Relaxed structures from a DFT study of interstitial H in amorphous In-Ga-Zn oxide (In:Ga:Zn = 5:1:6)

They can include metastable forms and reference structures, such as a clean host or a free molecule. Learned potentials proposed many of the starting structures, and made any amorphous part.

A periodic cell (Ga6HIn30O90Zn36, charge -1), relaxed in r2SCAN:
163
Lattice="12.7773 0 0 0 12.7773 0 0 0 12.7773" pbc="T T T"
In 1.809 4.602 0.037
O 1.026 6.566 0.15
Zn 5.281 8.644 0.112
O 7.717 0.115 0.241
Zn 1.184 11.758 0.246
Zn 4.268 12.013 0.326
In 8.337 5.176 0.564
Zn 9.098 11.491 0.554
O 7.681 7.086 0.69
O 4.344 4.081 0.8
In 0.886 8.584 0.789
O 9.145 9.641 0.972
Zn 5.072 2.321 1.114
O 10.4 5.728 1.321
O 2.618 12.56 1.338
O 10.194 1.674 1.446
Zn 11.622 0.15 1.492
O 6.868 2.313 1.641
In 11.167 3.513 1.599
O 12.772 10.669 1.682
In 1.976 1.864 1.837
Zn 6.897 0.416 2.031
O 5.531 8.767 2.029
In 10.957 9.626 2.035
O 5.421 11.95 1.994
O 2.013 4.146 2.119
O 12.731 1.668 2.223
O 10.208 11.79 2.214
In 6.453 6.904 2.423
Ga 3.782 4.69 2.485
O 7.474 5.003 2.512
O 4.443 6.357 2.625
O 1.967 8.771 2.559
O 3.895 1.834 2.74
O 12.205 7.787 2.714
Zn 3.787 8.226 2.842
Ga 11.155 6.29 2.955
Zn 5.931 10.344 3.09
Zn 7.376 3.157 3.243
O 11.959 4.638 3.162
Zn 1.195 10.607 3.175
Zn 9.693 1.338 3.338
In 3.72 12.389 3.267
O 8.013 0.378 3.612
Zn 0.926 4.245 3.819
O 9.271 3.266 3.885
O 4.056 10.373 3.891
Zn 9.036 11.363 3.87
O 1.562 12.443 3.98
Zn 12.747 1.2 4.126
O 10.281 9.687 4.107
O 3.982 4.144 4.234
O 7.443 10.157 4.239
Zn 8.428 5.391 4.262
O 9.919 6.664 4.252
O 7.243 7.108 4.325
In 1.034 7.736 4.349
Zn 8.715 8.46 4.371
Ga 4.568 2.392 4.583
O 1.341 2.491 4.563
O 4.93 0.498 4.768
O 3.229 7.644 4.765
O 10.974 1.081 4.858
O 6.403 2.708 4.923
O 1.457 5.669 5.026
O 0.779 9.858 4.958
In 7.217 0.699 5.548
In 3.552 5.695 5.651
In 3.63 9.441 5.718
In 11.525 9.518 5.823
O 8.841 11.896 5.838
In 9.975 3.181 5.867
O 12.313 7.576 5.855
In 1.228 11.8 5.952
Zn 10.72 6.43 6.056
O 8.409 4.872 6.231
Ga 1.995 2.384 6.255
O 11.376 4.621 6.297
O 3.813 2.357 6.364
O 5.571 5.524 6.425
In 6.829 7.129 6.427
O 8.431 8.475 6.369
In 7.411 10.348 6.452
Zn 4.344 12.69 6.503
Zn 6.835 3.711 6.615
Zn 0.371 5.335 6.647
O 3.085 11.232 6.606
O 5.465 8.825 6.718
In 10.483 12.722 6.73
O 12.149 11.474 6.757
O 6.255 12.064 6.85
O 8.22 2.05 6.896
O 1.332 0.855 7.136
O 1.08 3.553 7.326
O 2.539 8.473 7.391
O 10.792 1.956 7.49
O 3.213 5.21 7.696
O 10.593 9.722 7.692
O 10.273 6.723 7.956
Zn 8.88 5.385 8.123
H 2.141 10.597 8.159
Zn 4.453 2.36 8.329
Zn 5.012 5.258 8.346
O 4.287 0.404 8.422
In 12.568 2.291 8.376
O 5.973 3.553 8.526
O 0.713 6.169 8.479
In 4.348 8.428 8.509
In 9.109 8.443 8.475
O 7.579 6.845 8.587
O 7.658 10.078 8.576
Ga 1.369 7.907 8.707
Zn 12.134 10.384 8.688
Zn 5.675 11.837 8.707
O 9.699 12.621 8.754
In 9.126 1.836 8.933
O 1.57 10.924 8.886
In 2.231 0.269 9.068
In 1.946 4.41 9.191
Zn 11.717 6.584 9.214
O 8.937 3.904 9.332
O 12.534 8.508 9.434
O 4.589 10.298 9.365
O 2.901 2.405 9.563
O 4.936 6.754 9.569
O 0.249 0.81 9.796
O 0.083 3.641 9.947
In 8.796 11.172 9.946
O 2.64 8.3 10.039
Zn 7.114 3.723 10.171
Zn 6.728 6.892 10.383
O 6.751 11.934 10.406
O 9.524 9.185 10.574
O 7.637 1.856 10.727
In 11.738 12.085 10.703
O 10.651 2.074 10.76
Zn 10.386 4.074 10.764
O 10.842 5.937 10.796
Zn 5.966 10.159 10.768
In 2.864 10.352 10.754
O 2.766 5.012 11.018
Zn 3.367 6.825 10.992
Zn 11.471 9.198 11.009
O 2.716 12.47 11.067
Zn 3.28 1.599 11.351
O 6.745 8.571 11.404
In 0.003 2.204 11.526
O 6.833 5.137 11.46
Ga 6.601 0.562 11.586
O 9.762 12.203 11.59
O 1.423 10.041 12.184
O 4.535 10.347 12.178
O 4.966 1.065 12.289
In 9.239 1.586 12.315
Zn 8.463 8.554 12.357
O 12.498 0.236 12.49
O 1.949 2.415 12.535
Zn 5.204 5.354 12.46
O 9.454 3.699 12.559
In 11.776 6.258 12.576
O 4.349 7.021 12.586
O 12.439 4 12.764
O 11.667 8.431 12.761

A periodic cell (Ga6HIn30O90Zn36, charge -1), relaxed in HSE06:
163
Lattice="12.7773 0 0 0 12.7773 0 0 0 12.7773" pbc="T T T"
In 1.788 4.603 0.029
Zn 5.269 8.64 0.122
O 7.742 0.137 0.244
O 1.005 6.553 0.182
Zn 1.176 11.734 0.272
Zn 4.276 12.011 0.341
Zn 9.132 11.505 0.54
In 8.342 5.175 0.593
O 7.684 7.072 0.719
O 4.357 4.068 0.8
In 0.878 8.577 0.791
O 9.183 9.652 0.958
Zn 5.074 2.309 1.114
O 10.414 5.709 1.311
O 2.617 12.56 1.346
O 10.199 1.717 1.45
Zn 11.611 0.193 1.478
In 11.212 3.518 1.594
O 6.851 2.304 1.679
O 0.014 10.618 1.691
In 1.983 1.863 1.809
Zn 6.91 0.411 2.043
O 5.52 8.747 2.045
In 10.964 9.636 2.05
O 5.42 11.955 2.011
O 2.017 4.141 2.1
O 12.751 1.675 2.217
O 10.231 11.801 2.202
In 6.454 6.895 2.439
Ga 3.785 4.668 2.477
O 7.484 5.001 2.53
O 4.458 6.328 2.602
O 1.953 8.719 2.565
O 3.875 1.837 2.736
O 12.177 7.79 2.713
Zn 3.774 8.176 2.838
Ga 11.145 6.289 2.952
Zn 5.901 10.332 3.105
O 11.962 4.643 3.154
Zn 1.214 10.576 3.188
Zn 7.373 3.154 3.269
In 3.712 12.395 3.268
Zn 9.706 1.362 3.36
O 8.025 0.389 3.628
Zn 0.934 4.238 3.811
O 9.256 3.255 3.941
O 4.023 10.38 3.894
Zn 9.041 11.376 3.874
O 1.558 12.422 3.997
Zn 12.772 1.179 4.119
O 10.281 9.698 4.105
O 3.979 4.142 4.231
O 9.912 6.666 4.245
O 7.439 10.174 4.241
Zn 8.42 5.404 4.288
O 7.232 7.116 4.333
In 1.026 7.722 4.348
Zn 8.705 8.471 4.378
Ga 4.551 2.386 4.593
O 1.333 2.493 4.578
O 4.892 0.499 4.768
O 3.222 7.623 4.768
O 11.001 1.044 4.85
O 6.386 2.692 4.948
O 1.45 5.665 5.028
O 0.784 9.843 4.966
In 7.236 0.713 5.559
In 3.538 5.679 5.654
In 3.616 9.421 5.706
O 12.299 7.585 5.827
In 11.532 9.521 5.805
O 8.854 11.913 5.843
In 9.952 3.204 5.905
In 1.235 11.783 5.961
Zn 10.719 6.438 6.056
O 8.397 4.866 6.247
Ga 1.984 2.372 6.263
O 11.361 4.629 6.302
O 3.796 2.366 6.363
O 5.553 5.561 6.42
In 6.794 7.168 6.427
O 8.399 8.491 6.367
In 7.435 10.379 6.443
Zn 4.348 12.658 6.5
Zn 6.824 3.714 6.626
O 3.081 11.203 6.603
Zn 0.37 5.309 6.653
O 5.438 8.838 6.718
O 12.154 11.471 6.748
In 10.5 12.732 6.718
O 6.27 12.079 6.837
O 8.234 2.05 6.906
O 1.343 0.836 7.14
O 1.062 3.529 7.335
O 2.542 8.456 7.39
O 10.804 1.958 7.486
O 3.203 5.16 7.683
O 10.591 9.713 7.654
O 10.257 6.742 7.957
Zn 8.86 5.411 8.131
H 2.174 10.624 8.158
Zn 4.443 2.358 8.312
Zn 4.999 5.27 8.332
O 4.292 0.396 8.411
In 12.569 2.273 8.385
O 5.963 3.563 8.525
O 0.719 6.17 8.477
In 4.334 8.454 8.506
In 9.099 8.464 8.455
O 7.568 6.877 8.579
O 7.676 10.113 8.553
Ga 1.371 7.908 8.706
Zn 12.119 10.384 8.664
Zn 5.689 11.836 8.707
O 9.704 12.635 8.737
In 9.141 1.84 8.932
O 1.603 10.935 8.888
In 2.243 0.269 9.068
In 1.939 4.397 9.188
Zn 11.715 6.598 9.196
O 8.94 3.902 9.32
O 12.536 8.52 9.411
O 4.603 10.296 9.38
O 4.922 6.776 9.542
O 2.908 2.398 9.563
O 0.254 0.806 9.798
O 0.097 3.616 9.941
In 8.814 11.188 9.927
O 2.635 8.315 10.034
Zn 7.119 3.723 10.171
Zn 6.706 6.902 10.378
O 6.773 11.932 10.413
O 9.517 9.205 10.54
O 7.65 1.853 10.722
In 11.748 12.09 10.705
O 10.657 2.083 10.771
Zn 10.366 4.084 10.768
O 10.875 5.934 10.794
Zn 5.969 10.169 10.79
In 2.869 10.358 10.759
O 2.721 5.027 11.013
Zn 3.364 6.827 10.974
Zn 11.452 9.182 10.992
O 2.729 12.468 11.051
Zn 3.287 1.588 11.351
O 6.75 8.575 11.419
In 0.009 2.199 11.515
O 6.821 5.146 11.451
Ga 6.624 0.562 11.587
O 9.771 12.217 11.572
O 1.47 10.028 12.215
O 4.538 10.35 12.184
O 4.986 1.053 12.284
In 9.247 1.604 12.312
Zn 8.447 8.557 12.384
O 12.506 0.23 12.487
O 1.947 2.417 12.525
O 9.412 3.709 12.539
Zn 5.202 5.353 12.466
In 11.773 6.267 12.573
O 4.35 7.021 12.562
O 12.439 3.984 12.75
O 11.681 8.42 12.739

A periodic cell (Ga6In30O90Zn36), relaxed in r2SCAN:
162
Lattice="12.7773 0 0 0 12.7773 0 0 0 12.7773" pbc="T T T"
O 7.929 0.012 0.016
O 12.511 4.031 0.029
In 1.877 4.689 0.066
O 11.668 8.444 0.085
Zn 5.159 8.639 0.102
Zn 1.201 11.897 0.079
O 1.034 6.603 0.194
Zn 4.232 11.997 0.289
Zn 9.251 11.402 0.434
In 8.432 5.309 0.61
O 7.576 7.112 0.718
In 0.929 8.629 0.746
O 4.569 4.089 0.863
Zn 5.225 2.291 1.049
O 9.14 9.581 0.968
O 2.626 12.596 1.331
O 7.141 2.224 1.379
O 10.455 5.735 1.383
Zn 11.701 0.098 1.502
O 10.232 1.762 1.469
In 11.361 3.478 1.712
O 12.695 10.887 1.707
In 2.054 1.89 1.829
Zn 7.03 0.292 1.898
O 5.476 11.957 1.916
O 5.492 8.764 2.008
In 10.988 9.627 2.011
O 2.101 4.148 2.105
O 0.011 1.692 2.225
O 10.15 11.836 2.155
Ga 3.874 4.665 2.499
O 7.461 4.968 2.487
In 6.399 6.895 2.456
O 1.952 8.882 2.527
O 4.024 1.863 2.674
O 4.405 6.371 2.703
O 12.231 7.826 2.769
Zn 3.755 8.282 2.849
Ga 11.21 6.314 3.001
Zn 5.934 10.336 3.047
Zn 7.46 3.086 3.119
O 12.068 4.689 3.219
Zn 1.168 10.696 3.151
In 3.762 12.401 3.244
Zn 9.751 1.324 3.335
O 8.023 0.413 3.556
Zn 1.049 4.282 3.842
Zn 9.024 11.365 3.825
O 9.305 3.279 3.862
O 4.086 10.405 3.872
O 1.597 12.488 4.015
Zn 0.043 1.191 4.141
O 10.274 9.709 4.075
Zn 8.439 5.353 4.239
O 7.443 10.167 4.204
O 3.956 4.134 4.266
O 9.932 6.636 4.267
O 7.269 7.092 4.312
Zn 8.741 8.442 4.331
In 1.033 7.801 4.363
Ga 4.606 2.401 4.555
O 1.403 2.517 4.562
O 4.982 0.512 4.736
O 6.45 2.729 4.814
O 3.217 7.718 4.754
O 11.011 1.15 4.866
O 0.795 9.893 4.945
O 1.468 5.735 5.045
In 7.186 0.689 5.497
In 3.556 5.76 5.636
In 3.596 9.513 5.721
In 11.5 9.56 5.799
O 8.827 11.913 5.824
In 9.977 3.171 5.853
O 12.284 7.623 5.868
Zn 10.752 6.392 6.05
In 1.251 11.788 5.998
O 8.431 4.802 6.208
Ga 2.03 2.394 6.263
O 11.408 4.573 6.346
O 8.461 8.488 6.313
O 3.85 2.276 6.365
O 5.572 5.533 6.384
In 6.815 7.157 6.4
In 7.357 10.343 6.393
Zn 4.334 0.033 6.514
Zn 6.809 3.709 6.566
Zn 0.383 5.389 6.65
O 3.134 11.319 6.59
O 12.09 11.515 6.598
O 5.451 8.848 6.687
In 10.459 12.753 6.708
O 6.235 12.077 6.845
O 8.148 1.996 6.916
O 1.273 0.897 7.127
O 1.108 3.593 7.319
O 2.485 8.44 7.364
O 10.699 1.933 7.538
O 3.207 5.209 7.674
O 10.66 9.77 7.792
O 10.297 6.673 7.942
Zn 8.885 5.342 8.085
In 12.523 2.381 8.28
Zn 5.008 5.285 8.312
Zn 4.412 2.376 8.385
In 9.131 8.37 8.381
O 4.232 0.424 8.495
O 5.952 3.568 8.496
O 0.681 6.209 8.491
O 7.563 6.798 8.495
In 4.285 8.466 8.472
O 7.653 9.992 8.475
Zn 12.338 10.302 8.56
Ga 1.323 7.955 8.734
Zn 5.602 11.823 8.667
In 8.985 1.813 8.949
O 9.794 12.587 8.941
In 2.12 0.203 9.046
O 1.24 11.022 9.037
In 1.901 4.454 9.175
O 8.971 3.887 9.328
Zn 11.695 6.638 9.27
O 4.51 10.329 9.344
O 4.927 6.8 9.522
O 2.803 2.429 9.557
O 12.486 8.537 9.586
O 0.156 0.929 9.752
O 12.651 3.68 9.941
In 8.795 10.941 9.871
O 2.615 8.304 10.039
Zn 7.097 3.805 10.13
Zn 6.738 6.951 10.302
O 6.806 11.851 10.33
O 9.365 8.872 10.507
In 2.69 10.378 10.645
In 11.305 12.776 10.64
O 7.537 1.908 10.702
Zn 10.46 4.07 10.688
O 10.863 5.963 10.842
Zn 5.831 10.169 10.781
O 10.4 1.889 10.928
Zn 3.414 6.826 10.949
O 2.697 5.049 10.987
Zn 11.201 9.141 11.135
O 2.624 12.514 11.102
Zn 3.32 1.593 11.296
O 6.858 5.226 11.391
O 6.638 8.585 11.402
O 10.289 11.184 11.421
Ga 6.63 0.493 11.475
In 0.138 2.31 11.556
O 4.398 10.329 12.144
O 5.026 1.008 12.244
O 1.34 10.113 12.174
O 12.474 0.375 12.443
O 9.471 3.896 12.445
Zn 8.344 8.548 12.365
O 2.056 2.479 12.531
Zn 5.32 5.423 12.493
In 8.899 1.952 12.614
In 11.796 6.262 12.614
O 4.268 6.974 12.623
